Relaxed surfaces of IrTaO4 (I41md)

Miller indices refer to the conventional cell with roughly a = 6.8 Å, c = 6.0 Å. A slab's termination, or an adsorbate's site, needn't be the most stable one. Unless it was free, the lattice is the bulk crystal's, which may come from another functional.

A (413) slab (18 Ir, 72 O and 18 Ta atoms), relaxed in r2SCAN with the first 44 atoms held:
108
Lattice="5.6331 0 0 2.2758 19.1208 0 0 0 27.5725" pbc="T T F"
O 4.33 11.045 11.505
Ir 5.982 12.305 11.561
O 1.977 13.558 11.57
O 4.078 3.822 11.768
Ta 1.644 8.903 11.805
O 4.76 13.823 11.968
O 1.262 4.196 12.098
Ta 2.879 5.437 12.121
O 4.413 6.571 12.319
Ir 4.053 1.907 12.51
O 1.63 6.999 12.533
O 3.095 15.983 12.488
O 5.912 16.302 12.77
Ir 7.564 17.561 12.826
O 3.559 18.814 12.835
O 5.66 9.079 13.033
Ta 3.226 14.159 13.07
O 6.341 19.079 13.233
O 2.843 9.452 13.363
Ta 4.46 10.693 13.386
O 5.994 11.828 13.584
O 2.401 2.118 13.753
Ir 5.635 7.163 13.775
O 3.212 12.255 13.798
O 5.218 2.437 14.035
Ir 1.236 3.697 14.091
O 2.865 4.95 14.1
Ta 2.532 0.295 14.335
O 7.242 14.335 14.298
O 5.647 5.215 14.498
O 4.425 14.709 14.628
Ta 6.042 15.95 14.651
O 7.576 17.084 14.849
O 3.983 7.375 15.018
Ir 1.583 12.42 15.04
O 4.793 17.512 15.063
O 1.166 7.694 15.3
Ir 2.818 8.953 15.356
O 4.446 10.206 15.365
O 0.915 0.471 15.563
Ta 4.113 5.551 15.6
O 1.596 10.471 15.763
O 3.731 0.844 15.893
Ta 5.348 2.085 15.916
O 2.772 17.259 6.412
Ir 2.319 18.483 7.677
O 1.799 14.78 7.785
Ir 3.205 16.165 8.011
O 4.974 16.992 8.098
O 4.122 0.264 8.724
O 1.205 0.414 8.933
O 1.24 3.072 9.039
Ir 2.786 1.781 9.094
O 2.931 12.342 9.063
O 3.892 3.523 9.253
Ta 6.293 17.411 9.282
Ta 1.877 13.929 9.453
Ir 2.197 4.751 9.579
O 5.976 12.867 9.684
O 3.564 15.161 9.709
O 5.812 5.611 10.004
Ir 3.107 10.744 10.041
O 6.418 15.623 10.134
O 6.275 8.451 10.24
Ta 5.61 3.731 10.437
O 3.077 6.303 10.352
Ir 4.765 7.327 10.469
O 4.807 17.753 10.619
Ta 1.236 0.184 10.847
O 3.372 8.766 10.846
O 7.605 18.083 10.873
O 2.803 1.348 11.096
O 5.646 1.801 11.206
Ir 4.731 15.771 11.234
O 1.533 10.787 11.292
O 1.275 3.207 16.182
O 4.063 3.588 16.301
O 5.621 12.58 16.252
Ir 3.168 17.61 16.281
O 2.81 12.962 16.47
Ir 4.456 14.181 16.611
O 6.056 15.416 16.655
O 2.515 5.603 16.965
O 5.348 6.03 17.033
O 3.18 15.718 17.018
Ta 1.244 7.275 17.091
Ta 5.696 10.63 17.205
O 2.858 8.255 17.282
O 7.219 17.693 17.499
Ir 2.497 3.669 17.628
O 5.852 8.799 17.686
Ir 3.774 0.144 17.836
O 4.349 18.163 17.782
O 5.311 1.489 17.912
O 2.576 1.695 18.214
O 4.122 11.022 18.17
Ta 2.947 12.569 18.272
O 6.965 11.361 18.38
Ta 7.283 15.848 18.476
O 4.457 13.679 18.582
O 1.836 14.057 18.953
Ta 1.025 1.786 19.22
O 1.266 3.633 19.366
O 5.695 16.272 19.452
Ta 4.53 17.77 19.597
O 2.901 16.661 19.694
O 6.049 18.917 19.848
O 1.227 0.338 20.351

A (103) slab (24 Ir, 96 O and 24 Ta atoms), relaxed in r2SCAN with the first 50 atoms held:
144
Lattice="11.0914 0 0 4.1152 12.8701 0 0 0 26.3536" pbc="T T F"
Ir 3.313 2.487 11.268
Ir 5.37 8.922 11.268
Ta 10.947 3.593 11.636
O 5.581 5.308 11.581
Ta 13.004 10.028 11.636
O 7.639 11.744 11.581
O 10.312 1.652 11.68
O 11.556 5.541 11.68
O 12.37 8.087 11.68
O 13.614 11.976 11.68
O 5.116 1.911 11.882
O 7.174 8.346 11.882
Ta 7.459 4.708 12.113
Ta 9.516 11.143 12.113
O 7.653 1.1 12.667
O 9.311 4.116 12.734
Ir 3.94 5.833 12.7
O 9.71 7.535 12.667
O 11.369 10.551 12.734
Ir 5.997 12.268 12.7
O 2.474 1.298 12.752
O 3.319 3.942 12.752
O 4.531 7.733 12.752
O 5.377 10.377 12.752
Ir 9.486 0.513 13.177
Ir 11.543 6.949 13.177
Ta 6.028 1.619 13.545
O 11.754 3.335 13.49
Ta 8.086 8.054 13.545
O 13.811 9.77 13.49
O 6.637 3.567 13.589
O 7.451 6.114 13.589
O 8.695 10.002 13.589
O 9.509 12.549 13.589
O 2.255 6.372 13.791
O 4.313 12.807 13.791
Ta 2.54 2.734 14.022
Ta 4.598 9.169 14.022
O 4.393 2.142 14.643
Ir 10.113 3.859 14.608
O 4.792 5.561 14.576
O 6.45 8.577 14.643
Ir 12.17 10.294 14.608
O 6.849 11.996 14.576
O 9.492 1.969 14.661
O 10.704 5.76 14.661
O 11.55 8.404 14.661
O 12.762 12.195 14.661
Ir 6.625 4.975 15.086
Ir 8.682 11.41 15.086
O 2.631 0.554 7.251
O 5.255 1.917 7.481
O 7.17 8.107 7.502
O 2.212 3.208 7.594
O 4.202 9.38 7.65
O 4.556 6.463 7.991
Ir 5.076 12.653 8.016
Ta 3.482 1.943 8.139
O 7.99 2.901 8.105
O 8.858 5.83 8.112
O 9.864 9.382 8.091
O 10.889 12.322 8.107
Ta 6.939 1.335 8.232
Ta 8.969 7.727 8.223
Ta 5.442 8.137 8.243
O 14.447 11.734 8.812
O 11.281 1.424 8.904
Ir 11.874 3.365 8.9
O 12.3 5.255 8.943
Ir 13.821 9.813 8.929
O 13.155 7.971 8.987
O 8.36 11.452 8.968
O 6.416 4.913 9.065
Ir 10.215 10.906 9.348
Ir 8.249 4.427 9.374
O 6.11 9.894 9.637
O 8.512 0.814 9.719
O 4.035 3.564 9.653
Ta 4.753 5.396 9.652
O 10.493 7.287 9.667
Ta 6.724 11.751 9.724
O 3.241 1.047 9.829
O 10.086 3.841 9.943
O 5.459 7.433 10.003
O 12.069 10.352 9.976
Ta 12.365 6.71 10.072
Ta 10.306 0.24 10.166
Ir 6.825 1.361 10.671
Ir 8.859 7.794 10.671
O 1.491 3.038 10.768
O 7.459 3.221 10.84
O 8.285 5.913 10.823
O 3.173 6.052 10.807
O 3.565 9.517 10.753
O 9.44 9.675 10.823
O 10.307 12.363 10.825
O 5.157 12.452 10.911
O 6.842 1.445 15.446
Ta 3.149 6.08 15.42
O 8.875 7.734 15.429
Ta 5.186 12.515 15.428
O 1.724 1.568 15.494
O 2.576 4.14 15.501
O 3.827 7.987 15.502
O 4.605 10.568 15.51
O 10.474 10.764 15.647
O 8.443 4.419 15.677
Ta 8.686 0.78 16.036
Ta 10.8 7.181 15.953
O 5.561 3.978 16.424
O 11.039 3.587 16.49
O 12.63 6.621 16.544
O 13.082 9.97 16.508
O 7.802 10.154 16.538
O 4.644 0.031 16.616
O 10.543 0.16 16.556
Ir 5.132 2.075 16.551
Ir 7.117 8.161 16.565
O 6.573 6.234 16.66
Ir 1.853 2.937 16.993
Ir 3.938 9.361 17.013
Ta 11.417 10.638 17.24
Ta 9.298 4.013 17.275
O 8.816 2.201 17.386
O 12.024 12.398 17.375
O 3.545 2.291 17.524
O 10.259 5.852 17.569
O 11.051 8.619 17.596
O 5.696 8.894 17.555
Ta 8.17 11.539 17.775
Ir 2.97 6.114 18.022
Ir 5.054 12.559 17.975
O 2.156 4.449 18.13
O 3.328 7.935 18.134
O 1.211 1.531 18.162
Ta 6.07 4.617 18.179
O 4.231 10.888 18.169
Ir 9.631 7.515 18.302
O 7.922 7.935 18.349
O 5.859 2.815 18.45
O 7.989 4.675 18.548
O 9.823 10.936 18.46
O 6.759 12.014 18.893
O 4.629 5.535 18.979

A (323) slab (16 Ir, 64 O and 16 Ta atoms), relaxed in r2SCAN with the first 42 atoms held:
96
Lattice="9.0158 0 0 -0.5547 11.0775 0 0 0 27.6861" pbc="T T F"
Ir 4.51 9.272 11.543
O 8.045 1.8 11.739
Ta 6.128 1.771 11.806
O 7.994 6.983 11.799
O 3.486 7.534 12.043
O 4.108 1.662 12.051
Ta 7.117 5.313 12.147
O 1.048 8.935 12.306
O 1.59 2.979 12.377
Ir 8.03 8.82 12.566
O 6.098 3.624 12.662
O 5.965 8.723 12.785
Ir 0.557 1.285 12.907
O 3.537 4.891 13.103
Ta 1.62 4.861 13.17
O 3.486 10.073 13.164
O 8.616 4.753 13.415
O 7.994 10.624 13.407
Ta 2.609 8.403 13.511
O 6.111 0.948 13.67
O 6.098 6.07 13.741
Ir 4.076 0.833 13.93
O 1.59 6.714 14.026
O 2.012 0.736 14.15
Ir 5.065 4.375 14.271
O 8.548 2.086 14.528
Ta 6.128 7.951 14.534
O 8.045 7.981 14.467
O 4.04 2.637 14.771
O 4.108 7.843 14.779
Ta 7.671 0.416 14.875
O 1.603 4.038 15.034
O 1.59 9.16 15.106
Ir 8.584 3.923 15.294
O 6.098 9.805 15.39
O 6.52 3.826 15.514
Ir 0.557 7.465 15.635
O 3.537 11.071 15.831
O 4.04 5.176 15.892
Ta 1.62 11.042 15.898
O 8.548 5.727 16.135
O -0.4 10.933 16.143
O 3.892 1.598 7.492
O 7.857 9.87 8.123
O 1.523 10.05 8.339
O 4.919 10.823 8.516
Ir 0.639 0.305 8.619
Ir 3.618 0.076 8.761
O 7.861 1.027 8.837
Ir 4.241 2.557 8.992
Ta 6.479 10.1 9.41
O 0.973 2.187 9.529
O 0.859 7.897 9.749
Ir 8.006 2.608 9.89
O 5.611 8.559 9.981
O 5.907 2.759 10.125
Ir 0.07 6.257 10.326
Ta 1.018 9.676 10.331
O 3.014 9.762 10.303
O 3.447 3.852 10.388
Ta 2.537 2.081 10.808
O 8.119 4.431 10.758
O 8.042 9.714 10.79
O 5.571 5.722 11.101
O 5.583 11.003 11.085
Ir 3.657 5.658 11.236
O 1.548 5.565 11.349
O 1.704 0.434 11.478
O 6.13 7.077 16.401
O 6.627 1.119 16.5
Ta 3.073 3.392 16.557
Ir 4.118 6.957 16.631
O 2.2 1.725 16.698
O 2.067 6.986 16.812
Ir 5.026 10.533 16.963
O 8.509 2.94 17.116
Ta 6.621 3.065 17.176
O 8.546 8.174 17.216
O 4.091 8.782 17.434
O 4.68 2.936 17.472
Ta 7.708 6.307 17.84
O 1.574 10.174 17.841
O 2.245 4.387 17.906
Ir -0.477 9.991 17.993
O 6.509 9.949 18.124
O 6.774 4.72 18.184
O 4.111 6.212 18.537
Ta 2.216 6.293 18.524
O 4.542 0.207 18.59
O 0.241 6.017 18.855
Ta 3.223 9.578 18.88
O 6.752 7.274 19.264
O 2.243 7.994 19.507
Ta 6.504 9.02 19.733
O 8.214 9.722 20.06
O 4.704 9.3 20.261

A (100) slab (6 Ir, 24 O and 6 Ta atoms), relaxed in r2SCAN:
36
Lattice="5.97 0 0 0 6.756 0 0 0 24.4319" pbc="T T F"
O 2.982 3.368 7.428
O 5.926 3.335 7.623
Ta 4.369 3.359 8.629
O 1.579 5.351 8.685
O 4.396 5.475 8.727
O 4.375 1.241 8.758
O 1.587 1.373 8.828
Ir 0.054 6.714 8.818
Ir 1.511 3.363 8.865
Ta 2.888 6.742 9.076
O 3.093 3.391 10.199
O 5.948 3.391 10.244
O 5.907 0.09 10.776
O 2.862 6.731 10.948
Ta 1.189 0.031 12.226
Ir 4.442 0.006 12.225
O 1.456 2.007 12.232
O 4.492 1.997 12.236
Ir 2.981 3.392 12.228
Ta 5.826 3.386 12.229
O 1.412 4.813 12.226
O 4.496 4.779 12.221
O 2.86 6.736 13.502
O 5.908 0.083 13.673
O 5.946 3.399 14.21
O 3.096 3.404 14.256
Ta 2.887 6.753 15.375
O 1.586 1.386 15.62
Ir 1.51 3.374 15.588
Ir 0.054 6.726 15.636
O 4.373 1.252 15.697
O 4.395 5.487 15.726
Ta 4.367 3.37 15.826
O 1.578 5.362 15.762
O 5.927 3.348 16.829
O 2.979 3.379 17.028

A (100) slab with H added as an adsorbate (1 H, 6 Ir, 24 O and 6 Ta atoms, net moment 1 μB), relaxed in r2SCAN with the first 12 atoms held:
37
Lattice="5.97 0 0 0 6.756 0 0 0 24.4319" pbc="T T F"
O 2.986 3.387 6.165
O 5.929 3.38 6.359
Ta 4.372 3.383 7.367
Ir 0.054 0.011 7.546
O 4.387 1.272 7.483
O 1.577 1.389 7.46
O 1.583 5.37 7.501
O 4.386 5.499 7.481
Ir 1.511 3.379 7.602
Ta 2.888 0.002 7.811
O 3.088 3.382 8.939
O 5.952 3.376 8.984
O 5.915 0.107 9.568
O 2.852 0.029 9.676
Ir 2.979 3.419 10.949
O 4.507 4.796 10.944
Ta 1.187 0.047 11.006
Ir 4.439 0.028 10.967
O 1.441 2.05 11.013
O 4.503 2.027 11.005
Ta 5.847 3.407 10.965
O 1.404 4.81 10.967
O 2.865 6.747 12.273
O 5.901 0.058 12.396
O 3.058 3.478 12.978
O 5.906 3.443 13.057
Ta 2.898 0.052 14.151
O 1.604 1.432 14.421
Ir 1.547 3.431 14.389
Ir 0.059 0.051 14.531
O 4.368 1.356 14.528
Ta 4.274 3.431 14.463
O 1.62 5.439 14.569
O 4.401 5.52 14.569
O 5.957 3.364 15.698
O 3.028 3.457 15.834
H 0.107 3.93 16.466

A (100) slab with H added as an adsorbate (1 H, 6 Ir, 24 O and 6 Ta atoms, net moment 1 μB), relaxed in r2SCAN with the first 12 atoms held:
37
Lattice="5.97 0 0 0 6.756 0 0 0 24.4319" pbc="T T F"
O 2.986 3.387 6.165
O 5.929 3.38 6.359
Ta 4.372 3.383 7.367
Ir 0.054 0.011 7.546
O 4.387 1.272 7.483
O 1.577 1.389 7.46
O 1.583 5.37 7.501
O 4.386 5.499 7.481
Ir 1.511 3.379 7.602
Ta 2.888 0.002 7.811
O 3.088 3.382 8.939
O 5.952 3.376 8.984
O 5.906 0.076 9.568
O 2.857 0.015 9.673
O 4.49 4.784 10.945
Ta 1.186 0.029 10.999
Ir 4.426 0.014 10.969
O 1.445 2.029 10.992
O 4.492 2.004 10.974
Ir 2.979 3.396 10.969
Ta 5.827 3.394 10.967
O 1.415 4.794 10.964
O 2.856 6.751 12.277
O 5.901 0.045 12.382
O 3.051 3.416 12.991
O 5.9 3.416 12.963
Ta 2.848 0.021 14.157
Ir 1.488 3.401 14.314
O 1.548 1.42 14.407
O 1.546 5.371 14.421
Ir 0.011 0.012 14.547
O 4.346 1.292 14.514
O 4.347 5.512 14.53
Ta 4.37 3.392 14.58
O 5.932 3.378 15.574
O 2.951 3.408 15.743
H 0.11 0.013 16.094

A (100) slab with H added as an adsorbate (1 H, 6 Ir, 24 O and 6 Ta atoms, net moment 1 μB), relaxed in r2SCAN with the first 12 atoms held:
37
Lattice="5.97 0 0 0 6.756 0 0 0 24.4319" pbc="T T F"
O 2.986 3.387 6.165
O 5.929 3.38 6.359
Ta 4.372 3.383 7.367
Ir 0.054 0.011 7.546
O 4.387 1.272 7.483
O 1.577 1.389 7.46
O 1.583 5.37 7.501
O 4.386 5.499 7.481
Ir 1.511 3.379 7.602
Ta 2.888 0.002 7.811
O 3.088 3.382 8.939
O 5.952 3.376 8.984
O 5.913 0.007 9.579
O 2.853 0.014 9.676
Ta 1.189 0.01 11.009
Ir 4.435 0.009 10.975
O 1.425 2.007 10.997
O 4.503 2.001 10.983
Ir 2.98 3.389 10.951
Ta 5.842 3.387 10.966
O 1.424 4.765 10.987
O 4.503 4.774 10.971
O 2.865 0.004 12.284
O 5.901 0.001 12.4
O 3.055 3.398 12.98
O 5.902 3.391 13.052
Ta 2.899 0.015 14.16
Ir 1.537 3.398 14.39
Ir 0.051 0.023 14.533
O 1.607 1.393 14.483
Ta 4.269 3.385 14.467
O 1.602 5.403 14.502
O 4.381 1.322 14.552
O 4.383 5.476 14.563
O 5.953 3.386 15.708
O 3.018 3.415 15.834
H 0.097 4.027 16.417

A (100) slab with H added as an adsorbate (1 H, 6 Ir, 24 O and 6 Ta atoms, net moment 1 μB), relaxed in r2SCAN with the first 12 atoms held:
37
Lattice="5.97 0 0 0 6.756 0 0 0 24.4319" pbc="T T F"
O 2.986 3.387 6.165
O 5.929 3.38 6.359
Ta 4.372 3.383 7.367
Ir 0.054 0.011 7.546
O 4.387 1.272 7.483
O 1.577 1.389 7.46
O 1.583 5.37 7.501
O 4.386 5.499 7.481
Ir 1.511 3.379 7.602
Ta 2.888 0.002 7.811
O 3.088 3.382 8.939
O 5.952 3.376 8.984
O 5.927 0.017 9.609
O 2.86 0.02 9.687
Ta 5.855 3.392 10.913
Ta 1.197 0.013 11.032
Ir 4.447 0.012 10.998
O 1.43 2.023 11.034
O 4.523 2.004 11.01
Ir 3.001 3.394 10.979
O 1.43 4.758 11.008
O 4.521 4.779 10.979
O 2.872 6.75 12.299
O 5.91 6.754 12.431
O 3.111 3.421 13
O 5.895 3.423 13.078
Ta 2.87 0.035 14.169
Ir 1.532 3.408 14.399
O 1.561 1.397 14.465
Ta 4.452 3.411 14.49
Ir 5.954 0.031 14.589
O 4.308 1.341 14.611
O 1.574 5.427 14.562
O 4.306 5.476 14.667
O 5.934 3.405 15.619
O 2.944 3.346 15.92
H 2.755 4.035 16.565

A (100) slab (6 Ir, 24 O and 6 Ta atoms), relaxed in r2SCAN with the first 12 atoms held:
36
Lattice="5.97 0 0 0 6.756 0 0 0 24.4319" pbc="T T F"
O 2.986 3.387 6.165
O 5.929 3.38 6.359
Ta 4.372 3.383 7.367
Ir 0.054 0.011 7.546
O 4.387 1.272 7.483
O 1.577 1.389 7.46
O 1.583 5.37 7.501
O 4.386 5.499 7.481
Ir 1.511 3.379 7.602
Ta 2.888 0.002 7.811
O 3.088 3.382 8.939
O 5.952 3.376 8.984
O 5.904 6.745 9.519
O 2.857 0.005 9.679
Ir 4.436 0.002 10.965
O 1.433 1.974 10.967
O 4.494 1.989 10.966
Ir 2.981 3.379 10.964
Ta 5.829 3.38 10.964
O 1.437 4.778 10.963
O 4.491 4.769 10.962
Ta 1.187 6.755 10.965
O 2.858 0.001 12.25
O 5.904 6.743 12.411
O 5.951 3.38 12.945
O 3.088 3.386 12.99
Ta 2.887 0.004 14.118
Ir 1.511 3.381 14.326
Ir 0.053 0.012 14.383
O 4.386 1.273 14.445
O 1.582 5.372 14.431
O 1.579 1.392 14.461
O 4.386 5.501 14.451
Ta 4.372 3.385 14.562
O 5.929 3.38 15.569
O 2.985 3.387 15.764

A (100) slab with H2O added as an adsorbate (2 H, 6 Ir, 25 O and 6 Ta atoms), relaxed in r2SCAN with the first 12 atoms held:
39
Lattice="5.97 0 0 0 6.756 0 0 0 24.4319" pbc="T T F"
O 2.986 3.387 6.165
O 5.929 3.38 6.359
Ta 4.372 3.383 7.367
Ir 0.054 0.011 7.546
O 4.387 1.272 7.483
O 1.577 1.389 7.46
O 1.583 5.37 7.501
O 4.386 5.499 7.481
Ir 1.511 3.379 7.602
Ta 2.888 0.002 7.811
O 3.088 3.382 8.939
O 5.952 3.376 8.984
O 5.912 6.751 9.506
O 2.864 6.713 9.684
O 1.434 1.964 10.923
O 4.484 1.952 10.884
Ir 2.966 3.331 10.961
Ta 5.815 3.341 10.957
O 4.484 4.73 11.017
O 1.396 4.759 11.015
Ta 1.181 6.741 10.966
Ir 4.444 6.727 10.956
O 2.865 0 12.214
O 5.915 0.087 12.416
O 3.056 3.163 12.992
O 5.872 3.217 12.964
Ta 2.837 6.612 14.081
O 1.555 5.195 14.224
Ir 1.456 3.216 14.321
O 4.309 5.305 14.353
Ir 5.94 6.528 14.386
O 1.521 1.186 14.487
Ta 4.314 3.173 14.531
O 4.33 1.083 14.609
O 5.86 3.42 15.619
O 2.945 3.333 15.75
H 0.043 4.895 16.249
O 0.149 5.913 16.362
H 5.404 6.227 16.928

A (100) slab with H2O added as an adsorbate (2 H, 6 Ir, 25 O and 6 Ta atoms), relaxed in r2SCAN with the first 12 atoms held:
39
Lattice="5.97 0 0 0 6.756 0 0 0 24.4319" pbc="T T F"
O 2.986 3.387 6.165
O 5.929 3.38 6.359
Ta 4.372 3.383 7.367
Ir 0.054 0.011 7.546
O 4.387 1.272 7.483
O 1.577 1.389 7.46
O 1.583 5.37 7.501
O 4.386 5.499 7.481
Ir 1.511 3.379 7.602
Ta 2.888 0.002 7.811
O 3.088 3.382 8.939
O 5.952 3.376 8.984
O 5.926 0.003 9.526
O 2.865 6.721 9.685
O 1.438 1.982 10.93
O 4.484 1.959 10.901
Ta 5.816 3.348 10.934
Ir 2.973 3.347 10.955
O 4.491 4.74 11.017
O 1.4 4.764 11.01
Ta 1.216 6.749 10.99
Ir 4.432 6.733 10.981
O 2.853 0.007 12.272
O 5.895 0.114 12.402
O 3.076 3.245 12.962
O 5.9 3.224 12.959
O 1.53 5.225 14.224
Ta 2.861 6.635 14.222
Ir 1.494 3.267 14.286
O 4.422 5.364 14.26
Ir 0.048 6.624 14.335
O 4.37 1.167 14.516
O 1.576 1.287 14.464
Ta 4.377 3.252 14.486
O 5.913 3.347 15.537
O 2.981 3.521 15.733
H 2.847 5.039 16.316
O 2.778 6.055 16.376
H 3.46 6.38 16.976

A (100) slab with H2O added as an adsorbate (2 H, 6 Ir, 25 O and 6 Ta atoms), relaxed in r2SCAN with the first 12 atoms held:
39
Lattice="5.97 0 0 0 6.756 0 0 0 24.4319" pbc="T T F"
O 2.986 3.387 6.165
O 5.929 3.38 6.359
Ta 4.372 3.383 7.367
Ir 0.054 0.011 7.546
O 4.387 1.272 7.483
O 1.577 1.389 7.46
O 1.583 5.37 7.501
O 4.386 5.499 7.481
Ir 1.511 3.379 7.602
Ta 2.888 0.002 7.811
O 3.088 3.382 8.939
O 5.952 3.376 8.984
O 5.92 0.086 9.508
O 2.863 0.067 9.678
Ir 2.97 3.445 10.943
Ta 5.824 3.435 10.947
O 1.419 4.822 10.918
O 4.49 4.825 10.878
Ta 1.19 0.052 10.975
Ir 4.444 0.051 10.95
O 1.416 2.046 11.018
O 4.492 2.047 11.022
O 2.873 0.008 12.243
O 5.921 6.735 12.396
O 3.038 3.61 12.969
O 5.869 3.556 12.988
Ta 2.85 0.166 14.124
O 1.559 1.565 14.217
Ir 1.477 3.542 14.327
Ir 0.002 0.211 14.417
O 4.333 1.47 14.387
Ta 4.265 3.593 14.461
O 1.551 5.564 14.502
O 4.372 5.648 14.593
O 5.905 3.352 15.666
O 2.967 3.468 15.755
H 0.036 2.491 16.148
O 0.258 0.671 16.328
H 5.83 0.02 16.913

A (100) slab with NH3 added as an adsorbate (3 H, 6 Ir, 1 N, 24 O and 6 Ta atoms), relaxed in r2SCAN with the first 12 atoms held:
40
Lattice="5.97 0 0 0 6.756 0 0 0 24.4319" pbc="T T F"
O 2.986 3.387 6.165
O 5.929 3.38 6.359
Ta 4.372 3.383 7.367
Ir 0.054 0.011 7.546
O 4.387 1.272 7.483
O 1.577 1.389 7.46
O 1.583 5.37 7.501
O 4.386 5.499 7.481
Ir 1.511 3.379 7.602
Ta 2.888 0.002 7.811
O 3.088 3.382 8.939
O 5.952 3.376 8.984
O 5.908 0.057 9.5
O 2.863 6.752 9.682
Ir 4.446 0.003 10.946
O 4.488 1.99 10.939
Ta 1.174 0.016 10.958
O 1.436 1.998 10.959
Ir 2.967 3.376 10.963
Ta 5.823 3.374 10.97
O 1.402 4.799 10.98
O 4.489 4.766 10.97
O 2.865 0.008 12.198
O 5.914 0.068 12.408
O 3.06 3.325 13.003
O 5.89 3.337 12.981
Ta 2.84 6.717 14.06
Ir 1.465 3.329 14.353
O 1.549 5.331 14.354
Ir 5.919 6.682 14.428
O 1.522 1.3 14.453
O 4.298 5.431 14.457
O 4.293 1.21 14.579
Ta 4.294 3.316 14.564
O 5.858 3.376 15.611
O 2.937 3.395 15.819
N 0.019 6.404 16.453
H 0.129 5.394 16.602
H 0.776 0.157 16.9
H 5.125 6.709 16.895

A (100) slab with NH3 added as an adsorbate (3 H, 6 Ir, 1 N, 24 O and 6 Ta atoms), relaxed in r2SCAN with the first 12 atoms held:
40
Lattice="5.97 0 0 0 6.756 0 0 0 24.4319" pbc="T T F"
O 2.986 3.387 6.165
O 5.929 3.38 6.359
Ta 4.372 3.383 7.367
Ir 0.054 0.011 7.546
O 4.387 1.272 7.483
O 1.577 1.389 7.46
O 1.583 5.37 7.501
O 4.386 5.499 7.481
Ir 1.511 3.379 7.602
Ta 2.888 0.002 7.811
O 3.088 3.382 8.939
O 5.952 3.376 8.984
O 5.906 6.667 9.502
O 2.863 6.714 9.681
O 1.419 1.934 10.928
O 4.489 1.945 10.896
Ir 4.442 6.718 10.948
Ir 2.968 3.326 10.962
Ta 5.819 3.337 10.966
O 1.421 4.732 11.007
O 4.484 4.724 11.012
Ta 1.174 6.714 10.957
O 2.863 6.755 12.204
O 5.914 0.009 12.408
O 3.058 3.205 13
O 5.89 3.252 12.973
Ta 2.837 6.654 14.062
Ir 1.462 3.261 14.346
O 1.539 5.261 14.301
O 4.286 5.355 14.445
Ir 5.917 6.609 14.428
O 1.523 1.228 14.499
O 4.307 1.135 14.589
Ta 4.295 3.243 14.561
O 5.855 3.352 15.611
O 2.934 3.311 15.812
N 0.017 6.293 16.448
H 0.071 5.272 16.567
H 5.148 6.64 16.903
H 0.811 6.742 16.897

A (100) slab (6 Ir, 24 O and 6 Ta atoms), relaxed in r2SCAN:
36
Lattice="5.97 0 0 0 6.756 0 0 0 24.4319" pbc="T T F"
O 2.986 3.378 7.415
O 5.934 3.378 7.614
Ta 4.374 3.378 8.615
O 4.385 1.266 8.724
O 1.584 1.385 8.744
O 1.584 5.371 8.744
O 4.385 5.49 8.724
Ir 0.049 0 8.791
Ir 1.515 3.378 8.856
Ta 2.891 0 9.066
O 3.091 3.378 10.193
O 5.953 3.378 10.235
O 5.92 0 10.768
O 2.871 0 10.936
Ta 1.2 0 12.216
Ir 4.453 0 12.216
O 1.442 1.978 12.216
O 4.501 1.99 12.216
Ir 2.986 3.378 12.216
Ta 5.841 3.378 12.216
O 1.442 4.778 12.216
O 4.501 4.766 12.216
O 2.871 0 13.496
O 5.92 0 13.664
O 3.091 3.378 14.239
O 5.953 3.378 14.197
Ta 2.891 0 15.366
Ir 0.049 0 15.641
Ir 1.515 3.378 15.576
O 4.385 1.266 15.708
O 1.584 1.385 15.688
O 1.584 5.371 15.688
O 4.385 5.49 15.708
Ta 4.374 3.378 15.817
O 5.934 3.378 16.818
O 2.986 3.378 17.017

A (100) slab with CO added as an adsorbate (1 C, 12 Ir, 49 O and 12 Ta atoms), relaxed in r2SCAN with the first 44 atoms held:
74
Lattice="5.97 6.756 0 -5.97 6.756 0 0 0 24.4319" pbc="T T F"
O -2.984 3.378 6.165
O 2.986 3.378 6.165
O -0.036 3.378 6.364
O -0.036 10.134 6.364
Ta -1.596 3.378 7.365
Ta -1.596 10.134 7.365
O -4.386 5.371 7.494
O 1.584 5.371 7.494
O -1.585 5.49 7.474
O 4.385 5.49 7.474
Ir -5.921 6.756 7.541
Ir 0.049 6.756 7.541
O -1.585 8.022 7.474
O 4.385 8.022 7.474
O -4.386 8.141 7.494
O 1.584 8.141 7.494
Ir 1.515 3.378 7.606
Ir 1.515 10.134 7.606
Ta -3.079 6.756 7.816
Ta 2.891 6.756 7.816
O -2.88 3.378 8.943
O -2.88 10.134 8.943
O -0.017 3.378 8.985
O -0.017 10.134 8.985
O -0.05 6.756 9.518
O 5.92 6.756 9.518
O -3.099 6.756 9.686
O 2.871 6.756 9.686
O -1.469 1.99 10.966
O 1.442 1.978 10.966
Ir -2.984 3.378 10.966
Ta -0.129 3.378 10.966
Ir 2.986 3.378 10.966
O -1.469 4.766 10.966
O 1.442 4.778 10.966
Ta -4.771 6.756 10.966
Ir -1.517 6.756 10.966
Ta 1.2 6.756 10.966
Ir 4.453 6.756 10.966
O -1.469 8.746 10.966
O 1.442 8.734 10.966
Ta -0.129 10.134 10.966
O -1.469 11.522 10.966
O 1.442 11.534 10.966
O -3.11 6.757 12.241
O 2.892 6.756 12.224
O -0.043 6.756 12.428
O 5.915 6.756 12.405
O -0.031 3.396 12.947
O -0.032 10.116 12.947
O -2.885 3.378 12.989
O -2.886 10.135 12.989
Ta -3.172 6.757 14.11
Ta 2.981 6.757 14.086
Ir 1.497 3.426 14.324
Ir 1.498 10.089 14.323
O -4.412 5.326 14.446
O 1.582 5.443 14.362
Ir -5.898 6.757 14.416
O 1.582 8.071 14.36
O -4.413 8.189 14.448
O -1.658 5.504 14.47
O 4.412 5.465 14.461
Ir -0.035 6.757 14.534
O -1.657 8.011 14.47
O 4.411 8.048 14.464
Ta -1.621 3.399 14.568
Ta -1.618 10.116 14.567
O -0.058 3.461 15.564
O -0.058 10.054 15.566
O 2.967 3.434 15.769
O 2.965 10.081 15.772
C 0.034 6.76 16.357
O 0.076 6.764 17.496
